Relaxed structures from a DFT study of interstitial Sc in Si (Fd-3m)

They can include metastable forms and reference structures, such as a clean host or a free molecule. Learned potentials proposed many of the starting structures, and made any amorphous part.

A periodic cell (ScSi256, charge +3), relaxed in r2SCAN:
257
Lattice="-10.8885 10.8885 10.8885 10.8885 -10.8885 10.8885 10.8885 10.8885 -10.8885" pbc="T T T"
Si 10.909 8.161 -8.16
Si 8.251 10.888 -8.166
Si 6.904 9.428 -6.705
Si 8.254 8.078 -5.356
Si 5.444 10.888 -5.359
Si 6.788 6.776 -4.054
Si 12.254 6.806 -4.084
Si 4.061 9.505 -4.054
Si 9.556 9.544 -4.054
Si 6.827 12.271 -4.054
Si 4.1 15 -4.054
Si 2.725 5.443 -2.72
Si 8.174 5.429 -2.706
Si 13.613 5.445 -2.723
Si 5.449 8.161 -2.701
Si 10.903 8.158 -2.706
Si 2.717 10.893 -2.701
Si 8.171 10.883 -2.701
Si 5.439 13.615 -2.701
Si 2.714 16.348 -2.706
Si 4.085 1.359 -1.361
Si 9.518 1.366 -1.366
Si 1.365 4.082 -1.359
Si 6.8 4.077 -1.355
Si 12.24 4.092 -1.37
Si 4.078 6.8 -1.352
Si 9.526 6.806 -1.356
Si 1.355 9.522 -1.352
Si 1.362 14.97 -1.356
Si 6.805 9.527 -1.346
Si 4.082 12.25 -1.346
Si 0.02 0.005 -0.004
Si 5.444 0 0
Si 2.73 2.724 -0.002
Si 8.162 2.719 0.003
Si 13.601 2.731 -0.008
Si 5.446 5.443 0.004
Si 10.887 5.445 0.003
Si 0.015 5.459 -0.007
Si 2.725 8.169 0.005
Si 8.168 8.164 0.009
Si -0.001 10.89 0.004
Si 5.444 10.888 0.01
Si 2.719 13.613 0.009
Si 8.163 13.608 0.005
Si 0.001 16.331 0.003
Si 12.221 1.383 1.34
Si 17.793 1.46 1.262
Si 14.949 4.112 1.34
Si -1.333 20.394 1.34
Si 4.087 -1.361 1.362
Si 9.513 -1.362 1.361
Si 1.375 1.361 1.361
Si 6.801 1.361 1.362
Si -1.333 4.112 1.379
Si 4.085 4.083 1.363
Si 9.518 4.088 1.357
Si 1.367 6.811 1.367
Si 6.803 6.805 1.363
Si 12.244 6.814 1.357
Si -1.361 9.529 1.363
Si 4.083 9.527 1.366
Si 9.527 9.529 1.363
Si 1.36 12.248 1.363
Si 6.805 12.249 1.366
Si -1.356 14.963 1.357
Si 4.084 14.972 1.363
Si 1.369 17.688 1.357
Si 5.444 -2.723 2.723
Si 2.731 0 2.723
Si 8.157 0 2.723
Si 13.526 0 2.723
Sc 16.332 0 2.723
Si 0.02 2.727 2.718
Si 5.444 2.722 2.723
Si 10.867 2.727 2.728
Si 16.332 2.806 2.723
Si 2.725 5.445 2.721
Si 8.162 5.445 2.725
Si -2.718 5.465 2.718
Si 13.605 5.465 2.728
Si 0.001 8.17 2.721
Si 5.444 8.166 2.723
Si 10.887 8.17 2.725
Si -2.722 10.888 2.723
Si 2.721 10.888 2.723
Si 8.166 10.888 2.723
Si 0.001 13.607 2.725
Si 5.444 13.611 2.723
Si -2.718 16.312 2.728
Si 2.725 16.331 2.725
Si 4.085 -4.084 4.082
Si 9.518 -4.089 4.089
Si 1.375 -1.362 4.084
Si 6.801 -1.361 4.084
Si 12.221 -1.383 4.106
Si -1.333 1.383 4.106
Si 4.087 1.361 4.084
Si 9.513 1.361 4.084
Si -4.061 4.112 4.106
Si 1.369 4.088 4.089
Si 6.803 4.083 4.082
Si 12.22 4.112 4.067
Si -1.356 6.814 4.089
Si 4.084 6.805 4.082
Si 9.521 6.811 4.079
Si -4.084 9.532 4.084
Si 1.36 9.529 4.082
Si 6.805 9.527 4.079
Si -1.361 12.248 4.082
Si 4.083 12.249 4.079
Si -4.083 14.957 4.084
Si 1.366 14.966 4.079
Si -1.333 17.665 4.067
Si 14.872 1.46 4.183
Si 2.73 -2.725 5.447
Si 8.162 -2.72 5.442
Si 0.02 -0.005 5.45
Si 5.444 0 5.445
Si 10.867 0.005 5.45
Si 2.726 2.719 5.442
Si 8.158 2.724 5.447
Si 0.001 5.445 5.442
Si 5.442 5.443 5.441
Si -5.45 5.465 5.45
Si -2.725 8.17 5.442
Si 2.719 8.164 5.437
Si 8.163 8.169 5.441
Si -5.445 10.888 5.445
Si -0.001 10.886 5.441
Si 5.444 10.888 5.436
Si -2.72 13.602 5.447
Si 2.725 13.608 5.441
Si -5.439 16.312 5.45
Si 13.601 -2.731 5.454
Si -2.713 2.731 5.454
Si 13.523 2.809 5.532
Si 10.873 5.459 5.453
Si 0.015 16.317 5.453
Si 6.8 -4.078 6.8
Si 12.24 -4.093 6.815
Si 4.085 -1.36 6.806
Si 9.518 -1.366 6.811
Si 12.221 1.344 6.835
Si 1.369 1.366 6.811
Si 6.803 1.359 6.806
Si -1.352 4.092 6.815
Si 4.088 4.077 6.8
Si 9.523 4.081 6.805
Si -4.079 6.814 6.811
Si 1.362 6.806 6.801
Si 6.81 6.8 6.797
Si 12.251 6.81 6.805
Si -6.804 9.529 6.806
Si -1.367 9.532 6.8
Si 4.082 9.527 6.792
Si 9.532 9.522 6.797
Si -4.085 12.248 6.806
Si 6.805 12.25 6.792
Si 1.355 12.254 6.797
Si -6.811 14.963 6.811
Si -1.363 14.967 6.805
Si 4.078 14.977 6.797
Si 5.439 8.161 8.146
Si 2.717 10.883 8.146
Si 8.171 10.893 8.146
Si 5.449 13.615 8.146
Si 8.174 -5.429 8.152
Si 5.446 -2.719 8.166
Si 10.887 -2.72 8.168
Si 2.725 -0.002 8.168
Si 8.162 0.002 8.168
Si 0.001 2.719 8.168
Si 5.442 2.718 8.166
Si 10.873 2.73 8.182
Si -2.725 5.445 8.168
Si 2.714 5.429 8.152
Si 8.163 5.443 8.166
Si -5.447 8.17 8.168
Si -0.016 8.158 8.152
Si 10.889 8.169 8.166
Si -8.163 10.89 8.166
Si -2.726 10.886 8.166
Si -5.443 13.607 8.168
Si -0.002 13.608 8.166
Si 6.788 -6.777 9.499
Si 4.078 -4.075 9.523
Si 9.526 -4.079 9.53
Si 1.366 -1.356 9.534
Si 6.803 -1.36 9.528
Si -1.356 1.366 9.537
Si 4.084 1.359 9.528
Si 9.521 1.356 9.534
Si -4.079 4.088 9.537
Si 1.362 4.078 9.53
Si 6.81 4.074 9.523
Si -6.8 6.811 9.534
Si -1.366 6.806 9.53
Si 4.1 6.776 9.499
Si 9.536 6.796 9.519
Si -9.519 9.522 9.523
Si -4.085 9.529 9.528
Si 1.332 9.544 9.499
Si 6.827 9.505 9.499
Si 4.061 12.271 9.499
Si 8.254 -8.079 10.801
Si 2.634 8.078 10.801
Si 5.444 10.888 10.804
Si 5.449 -5.424 10.884
Si 2.725 -2.718 10.892
Si 8.168 -2.714 10.887
Si 0.001 -0.002 10.893
Si 5.444 0 10.889
Si 2.719 2.714 10.887
Si 8.163 2.718 10.892
Si -5.447 5.445 10.893
Si -0.016 5.429 10.881
Si 5.439 5.423 10.884
Si -8.163 8.169 10.892
Si -2.73 8.164 10.887
Si 8.175 8.157 10.88
Si -0.021 10.883 10.884
Si 6.805 -4.069 12.25
Si 4.082 4.069 12.25
Si 6.827 6.776 12.228
Si 3.983 9.428 12.151
Si 4.083 -1.357 12.25
Si 1.36 1.359 12.252
Si 6.805 1.356 12.25
Si -1.367 4.077 12.256
Si -4.085 6.805 12.252
Si 1.332 6.776 12.267
Si 5.444 -2.713 13.611
Si 2.721 0 13.611
Si -0.002 2.718 13.609
Si 5.444 2.713 13.611
Si -2.726 5.443 13.609
Si 2.717 5.423 13.606
Si 5.444 8.081 13.611
Si -0.021 8.161 13.606
Si 4.082 -4.069 14.973
Si 1.36 -1.36 14.971
Si -1.361 1.359 14.971
Si 4.083 1.356 14.972
Si -4.085 4.083 14.971
Si 1.355 4.074 14.977
Si 4.061 6.776 14.994
Si 2.719 -2.714 16.336
Si 0.001 0.002 16.33
Si -2.72 2.724 16.325
Si 2.725 2.718 16.331
Si -5.443 5.445 16.33
Si -0.002 5.443 16.331
Si 1.367 1.355 17.689
Si -1.363 4.082 17.69
Si 0.015 2.73 19.04
Si -1.333 1.344 20.388

A periodic cell (ScSi256, charge +2, net moment 1 μB), relaxed in r2SCAN:
257
Lattice="-10.8885 10.8885 10.8885 10.8885 -10.8885 10.8885 10.8885 10.8885 -10.8885" pbc="T T T"
Si 13.69 8.083 -5.361
Si 8.159 8.159 -5.437
Si 10.88 10.88 -5.394
Si 8.082 13.69 -5.361
Si 9.523 4.077 -4.079
Si 6.798 6.798 -4.076
Si 12.233 6.776 -4.054
Si 9.51 9.51 -4.064
Si 6.776 12.234 -4.054
Si 10.889 2.72 -2.721
Si 8.167 5.443 -2.721
Si 13.616 5.428 -2.706
Si 5.442 8.167 -2.721
Si 10.891 8.163 -2.706
Si 2.719 10.89 -2.721
Si 8.163 10.891 -2.706
Si 5.428 13.616 -2.706
Si 9.528 1.36 -1.361
Si 14.967 1.364 -1.364
Si 6.808 4.082 -1.36
Si 12.246 4.075 -1.353
Si 4.081 6.808 -1.36
Si 9.523 6.801 -1.355
Si 1.36 9.529 -1.361
Si 6.801 9.523 -1.355
Si 4.075 12.246 -1.353
Si 1.364 14.967 -1.364
Si 2.786 2.786 -0.065
Si 10.888 0.001 0
Si 8.171 2.723 -0.002
Si 13.608 2.718 0.004
Si 10.889 5.443 0.002
Si 5.454 5.455 -0.005
Si 2.723 8.171 -0.002
Si 8.167 8.167 0.003
Si 0.001 10.889 0
Si 5.443 10.89 0.002
Si 10.887 10.887 0.006
Si 2.717 13.609 0.004
Si 1.441 1.442 1.28
Si 17.68 1.372 1.349
Si 1.372 17.68 1.349
Si 9.53 -1.36 1.361
Si 14.961 -1.361 1.361
Si 6.815 1.361 1.361
Si 12.246 1.359 1.362
Si 4.104 4.104 1.375
Si 9.528 4.083 1.362
Si 14.967 4.086 1.357
Si 1.361 6.815 1.361
Si 6.809 6.809 1.365
Si 12.248 6.805 1.362
Si -1.361 9.531 1.361
Si 4.083 9.529 1.362
Si 9.526 9.526 1.364
Si 1.359 12.247 1.362
Si 6.804 12.248 1.362
Si -1.362 14.961 1.361
Si 4.086 14.967 1.357
Si 10.888 -2.722 2.721
Sc 0.006 0.006 2.716
Si 2.827 -0.015 2.737
Si 8.172 0 2.722
Si 13.604 -0.001 2.723
Si 19.004 -0.008 2.73
Si 5.462 2.729 2.72
Si 10.888 2.722 2.721
Si 16.319 2.723 2.725
Si -0.015 2.828 2.737
Si 8.17 5.447 2.721
Si 13.608 5.444 2.722
Si 2.728 5.463 2.72
Si -0.001 8.173 2.722
Si 5.446 8.171 2.721
Si 10.889 8.167 2.722
Si -2.722 10.889 2.721
Si 2.721 10.889 2.721
Si 8.166 10.889 2.722
Si -0.002 13.604 2.723
Si 5.444 13.609 2.722
Si 2.723 16.319 2.725
Si -0.008 19.005 2.73
Si 9.529 -4.082 4.081
Si 14.965 -4.088 4.087
Si 6.815 -1.361 4.083
Si 12.246 -1.362 4.084
Si 17.674 -1.378 4.1
Si 4.114 1.383 4.106
Si 9.53 1.361 4.082
Si 14.961 1.361 4.083
Si 1.383 4.115 4.107
Si 6.814 4.089 4.087
Si 12.248 4.082 4.08
Si -1.362 6.815 4.083
Si 4.089 6.815 4.087
Si 9.529 6.806 4.081
Si -4.083 9.529 4.081
Si 1.361 9.531 4.082
Si 6.806 9.53 4.081
Si -1.362 12.247 4.084
Si 4.081 12.249 4.08
Si -4.088 14.965 4.087
Si 1.361 14.961 4.083
Si -1.379 17.674 4.1
Si 1.491 -1.447 4.169
Si -1.448 1.491 4.169
Si 8.171 -2.723 5.445
Si 13.607 -2.721 5.443
Si 10.888 0.001 5.444
Si 16.316 0.003 5.447
Si 8.17 2.719 5.442
Si 13.605 2.723 5.445
Si 5.445 5.445 5.442
Si 10.887 5.441 5.438
Si -2.724 8.172 5.445
Si 2.719 8.17 5.442
Si 8.165 8.165 5.439
Si 0 10.889 5.444
Si 5.441 10.888 5.438
Si -2.721 13.607 5.443
Si 2.723 13.605 5.445
Si 0.002 16.317 5.447
Si 5.463 -0.001 5.451
Si 2.729 2.729 5.451
Si -0.002 5.464 5.451
Si 6.809 -4.082 6.804
Si 12.245 -4.079 6.801
Si 9.529 -1.359 6.804
Si 14.965 -1.365 6.809
Si 4.109 -1.346 6.831
Si 1.372 1.373 6.819
Si 6.815 1.364 6.813
Si 12.248 1.36 6.806
Si -1.347 4.109 6.831
Si 4.089 4.09 6.812
Si 9.532 4.077 6.799
Si 14.967 4.082 6.804
Si -4.083 6.809 6.804
Si 1.364 6.816 6.813
Si 6.806 6.806 6.801
Si 12.252 6.797 6.795
Si -1.359 9.529 6.804
Si 4.077 9.532 6.799
Si 9.527 9.527 6.795
Si -4.08 12.246 6.801
Si 1.36 12.249 6.806
Si 6.797 12.253 6.795
Si 4.082 14.968 6.804
Si 10.887 8.159 8.147
Si 8.159 10.887 8.147
Si 8.168 -5.443 8.165
Si 13.615 -5.434 8.156
Si 5.458 -2.728 8.18
Si 10.889 -2.718 8.164
Si 2.723 -0.003 8.18
Si 8.172 -0.001 8.169
Si -0.003 2.723 8.18
Si 5.445 2.72 8.167
Si 10.888 2.72 8.166
Si 2.72 5.446 8.167
Si 8.16 5.43 8.152
Si 13.608 5.443 8.165
Si -2.728 5.458 8.18
Si -5.444 8.169 8.165
Si -0.001 8.172 8.169
Si 5.43 8.16 8.152
Si -2.718 10.89 8.164
Si 2.72 10.888 8.166
Si -5.434 13.616 8.156
Si 5.443 13.609 8.165
Si 6.798 -6.799 9.521
Si 12.235 -6.784 9.506
Si 4.082 -4.082 9.531
Si 9.523 -4.074 9.521
Si 1.361 -1.361 9.537
Si 6.811 -1.356 9.533
Si -1.362 1.361 9.537
Si 4.086 1.364 9.532
Si 9.53 1.36 9.529
Si -4.083 4.082 9.531
Si 1.364 4.086 9.532
Si 6.806 4.079 9.528
Si -6.799 6.798 9.521
Si -1.357 6.811 9.533
Si 4.079 6.806 9.528
Si 9.542 6.779 9.501
Si -4.074 9.524 9.521
Si 1.36 9.531 9.529
Si 6.779 9.542 9.501
Si -6.784 12.235 9.506
Si 8.082 8.083 10.809
Si 10.873 10.874 10.783
Si 8.159 -8.159 10.881
Si 5.443 -5.443 10.89
Si 10.89 -5.426 10.881
Si 2.723 -2.724 10.894
Si 8.168 -2.719 10.891
Si 5.444 0 10.89
Si -2.724 2.724 10.894
Si 2.717 2.718 10.89
Si 8.165 2.717 10.887
Si -5.443 5.443 10.89
Si -0.001 5.444 10.89
Si 5.428 5.428 10.882
Si 10.885 5.431 10.887
Si -8.159 8.159 10.881
Si -2.719 8.168 10.891
Si 2.716 8.165 10.887
Si -5.426 10.89 10.882
Si 5.43 10.886 10.887
Si 9.441 9.441 12.119
Si 9.504 -6.774 12.227
Si 6.797 -4.073 12.246
Si -4.073 6.798 12.246
Si -6.774 9.504 12.227
Si 4.081 -1.358 12.25
Si 1.359 1.359 12.252
Si 6.804 1.36 12.25
Si -1.358 4.082 12.25
Si 4.075 4.075 12.253
Si 1.36 6.805 12.25
Si 6.776 6.776 12.265
Si 8.159 -5.425 13.611
Si 5.441 -2.716 13.611
Si 2.721 0.001 13.61
Si 0.001 2.722 13.61
Si 5.443 2.72 13.609
Si -2.717 5.441 13.611
Si 2.719 5.443 13.609
Si 8.163 5.428 13.608
Si -5.425 8.159 13.612
Si 5.428 8.163 13.608
Si 6.779 -6.779 14.956
Si 4.077 -4.077 14.967
Si 1.361 -1.36 14.968
Si -1.361 1.361 14.968
Si 4.083 1.36 14.97
Si -4.078 4.077 14.967
Si 1.36 4.083 14.97
Si -6.779 6.779 14.956
Si 5.43 -5.43 16.338
Si 2.719 -2.72 16.329
Si -0.001 0 16.326
Si 5.446 0.001 16.328
Si -2.72 2.719 16.329
Si 2.723 2.723 16.327
Si -5.431 5.43 16.338
Si 0.001 5.447 16.328
Si 5.442 5.443 16.331
Si 4.089 -1.365 17.684
Si 1.361 1.361 17.683
Si -1.365 4.089 17.684
Si 4.081 4.082 17.691
Si 2.728 0.002 19.036
Si 0.002 2.729 19.036
Si 1.383 -1.385 20.384
Si -1.385 1.383 20.384

A periodic cell (ScSi256, charge +1, net moment 2 μB), relaxed in r2SCAN:
257
Lattice="-10.8885 10.8885 10.8885 10.8885 -10.8885 10.8885 10.8885 10.8885 -10.8885" pbc="T T T"
Si 9.517 6.794 -6.792
Si 8.159 8.163 -5.441
Si 9.524 4.078 -4.078
Si 6.8 6.802 -4.079
Si 12.236 6.777 -4.055
Si 9.517 9.514 -4.072
Si 6.783 12.235 -4.062
Si 10.887 2.719 -2.72
Si 8.165 5.443 -2.721
Si 13.614 5.428 -2.706
Si 5.442 8.167 -2.721
Si 10.887 8.164 -2.71
Si 8.165 10.887 -2.712
Si 5.433 13.614 -2.712
Si 9.526 1.36 -1.36
Si 6.807 4.082 -1.36
Si 12.245 4.075 -1.352
Si 4.081 6.808 -1.36
Si 9.524 6.801 -1.356
Si 1.357 9.529 -1.359
Si 6.802 9.524 -1.357
Si 4.077 12.247 -1.356
Si 1.364 14.968 -1.363
Si 2.787 2.784 -0.061
Si 5.454 -0.001 0
Si 10.887 0.001 0.001
Si 8.168 2.723 0
Si 13.607 2.718 0.004
Si 10.887 5.442 0.003
Si 5.454 5.455 -0.003
Si 2.721 8.17 0
Si 8.168 8.168 0.002
Si -0.001 10.889 0.001
Si 5.443 10.888 0.001
Si 2.72 13.609 0.003
Si 0 16.323 0
Si 17.667 1.381 1.342
Si 1.416 1.459 1.263
Si 9.528 -1.36 1.361
Si 14.965 -1.36 1.361
Si 6.81 1.361 1.362
Si 12.246 1.359 1.363
Si 4.104 4.105 1.376
Si 9.526 4.083 1.363
Si 14.962 4.09 1.359
Si 1.36 6.811 1.361
Si 6.81 6.81 1.364
Si 12.245 6.807 1.361
Si -1.359 9.53 1.363
Si 4.082 9.529 1.362
Si 9.527 9.528 1.363
Si 1.359 12.248 1.361
Si 6.805 12.248 1.361
Si -1.361 14.966 1.362
Si 4.087 14.967 1.359
Si 1.373 17.683 1.352
Si 10.887 -2.721 2.721
Sc -0.001 0.001 2.722
Si 2.767 -0.019 2.741
Si 8.169 0 2.722
Si 13.605 -0.001 2.724
Si 18.954 -0.002 2.724
Si 5.454 2.723 2.723
Si 10.887 2.721 2.721
Si 16.317 2.729 2.72
Si 0.001 2.822 2.724
Si 8.167 5.445 2.722
Si 13.605 5.448 2.721
Si 2.728 5.461 2.724
Si 0.001 8.171 2.724
Si 5.447 8.172 2.722
Si 10.886 8.168 2.722
Si -2.722 10.889 2.722
Si 2.72 10.889 2.721
Si 8.167 10.889 2.722
Si -0.001 13.607 2.722
Si 5.445 13.608 2.721
Si -2.723 16.323 2.723
Si 2.724 16.321 2.722
Si 0.018 19.01 2.741
Si 9.527 -4.081 4.08
Si 6.81 -1.361 4.083
Si 12.246 -1.362 4.084
Si 17.665 -1.38 4.102
Si 4.094 1.371 4.096
Si 9.528 1.361 4.082
Si 14.965 1.361 4.083
Si -1.46 1.459 4.139
Si 1.379 4.112 4.102
Si 6.808 4.086 4.087
Si 12.248 4.082 4.08
Si -1.362 6.811 4.083
Si 4.089 6.815 4.086
Si 9.527 6.806 4.082
Si -4.082 9.529 4.08
Si 1.361 9.53 4.084
Si 6.806 9.531 4.082
Si -1.362 12.248 4.082
Si 4.08 12.25 4.08
Si -4.086 14.968 4.087
Si 1.36 14.966 4.083
Si 1.472 -1.473 4.195
Si 10.887 -5.441 5.439
Si 16.331 -5.445 5.444
Si 8.169 -2.722 5.444
Si 13.606 -2.722 5.444
Si 5.455 0 5.447
Si 10.887 0.001 5.443
Si 2.725 2.729 5.448
Si 8.167 2.72 5.443
Si 13.607 2.723 5.444
Si 5.444 5.446 5.444
Si 10.887 5.441 5.439
Si -2.723 8.17 5.444
Si 2.721 8.17 5.444
Si 8.165 8.167 5.441
Si -0.002 10.889 5.443
Si 5.44 10.889 5.439
Si -2.72 13.609 5.443
Si 2.721 13.608 5.444
Si -0.001 16.321 5.447
Si 2.806 -2.806 5.529
Si 0.018 -0.019 5.49
Si 16.316 -0.001 5.451
Si -2.784 2.784 5.51
Si 0.001 5.461 5.451
Si 6.808 -4.082 6.804
Si 12.244 -4.079 6.802
Si 9.527 -1.357 6.803
Si 14.961 -1.364 6.812
Si 4.111 -1.348 6.834
Si 1.373 1.371 6.817
Si 6.809 1.364 6.81
Si 12.248 1.361 6.805
Si -1.347 4.105 6.827
Si 4.086 4.088 6.809
Si 9.53 4.078 6.8
Si 14.968 4.082 6.804
Si -4.083 6.808 6.804
Si 1.363 6.815 6.812
Si 6.806 6.807 6.803
Si 12.252 6.799 6.796
Si -1.361 9.528 6.805
Si 4.079 9.532 6.802
Si 9.527 9.528 6.799
Si -4.079 12.247 6.8
Si 1.357 12.25 6.803
Si 6.798 12.252 6.796
Si 4.081 14.968 6.804
Si 8.167 -5.442 8.165
Si 13.612 -5.435 8.158
Si 5.46 -2.726 8.182
Si 10.887 -2.717 8.163
Si 2.724 0 8.178
Si 8.169 0.001 8.168
Si 13.605 0.001 8.17
Si 0 2.723 8.177
Si 5.444 2.722 8.167
Si 10.888 2.721 8.166
Si 2.721 5.446 8.167
Si 8.163 5.434 8.156
Si 13.609 5.444 8.165
Si -2.726 5.455 8.177
Si -5.444 8.167 8.165
Si -0.001 8.172 8.17
Si 5.435 8.164 8.158
Si 10.889 8.16 8.15
Si -2.722 10.888 8.166
Si 2.716 10.889 8.163
Si 8.159 10.89 8.152
Si -5.435 13.614 8.156
Si 5.442 13.609 8.165
Si 6.799 -6.799 9.522
Si 12.235 -6.787 9.509
Si 4.081 -4.082 9.531
Si 9.524 -4.074 9.521
Si 1.36 -1.361 9.533
Si 6.813 -1.357 9.536
Si -1.361 1.361 9.533
Si 4.087 1.364 9.532
Si 9.528 1.361 9.528
Si -4.083 4.082 9.529
Si 1.364 4.086 9.531
Si 6.805 4.081 9.528
Si -6.802 6.802 9.523
Si -1.359 6.81 9.532
Si 4.08 6.807 9.529
Si 9.542 6.784 9.506
Si -4.08 9.524 9.525
Si 1.359 9.531 9.529
Si 6.786 9.541 9.509
Si -6.785 12.235 9.506
Si 4.073 12.252 9.521
Si 8.104 8.101 10.827
Si 8.157 -8.158 10.88
Si 5.442 -5.442 10.89
Si 10.886 -5.429 10.882
Si 2.721 -2.722 10.892
Si 8.17 -2.719 10.893
Si -0.001 0 10.892
Si 5.445 0.001 10.891
Si -2.723 2.723 10.891
Si 2.72 2.72 10.89
Si 8.165 2.72 10.888
Si -5.444 5.443 10.888
Si -0.001 5.445 10.89
Si 5.433 5.434 10.885
Si -8.163 8.163 10.882
Si -2.721 8.168 10.891
Si 2.718 8.167 10.888
Si 5.429 10.89 10.882
Si 9.507 -6.779 12.23
Si 6.798 -4.074 12.247
Si 4.081 -1.357 12.25
Si -1.36 4.083 12.249
Si -4.079 6.801 12.247
Si -6.795 9.514 12.24
Si 9.429 9.471 12.152
Si 1.359 1.361 12.251
Si 6.805 1.361 12.251
Si 4.077 4.078 12.253
Si 1.359 6.806 12.25
Si 6.783 6.784 12.265
Si 8.159 -5.429 13.609
Si 5.44 -2.717 13.61
Si 2.72 0.001 13.61
Si -0.001 2.721 13.61
Si 5.443 2.721 13.611
Si -2.72 5.442 13.61
Si 2.716 5.441 13.61
Si -5.433 8.164 13.61
Si 5.427 8.16 13.612
Si 6.786 -6.787 14.958
Si 4.079 -4.079 14.967
Si 1.361 -1.362 14.969
Si -1.359 1.359 14.969
Si 4.082 1.361 14.971
Si -4.075 4.075 14.968
Si 1.357 4.082 14.971
Si -6.778 6.777 14.959
Si 4.073 6.799 14.975
Si 5.435 -5.435 16.335
Si 2.721 -2.722 16.329
Si 0.001 -0.001 16.328
Si 5.447 0.001 16.328
Si -2.719 2.718 16.33
Si 2.721 2.723 16.33
Si -5.429 5.428 16.337
Si 4.089 -1.364 17.684
Si 1.36 1.361 17.688
Si -1.364 4.09 17.685
Si 4.081 4.082 17.691
Si 2.728 -0.001 19.039
Si -0.003 2.729 19.04
Si 1.379 -1.38 20.388
Si -1.381 1.381 20.39
Si 0.001 -0.002 21.677
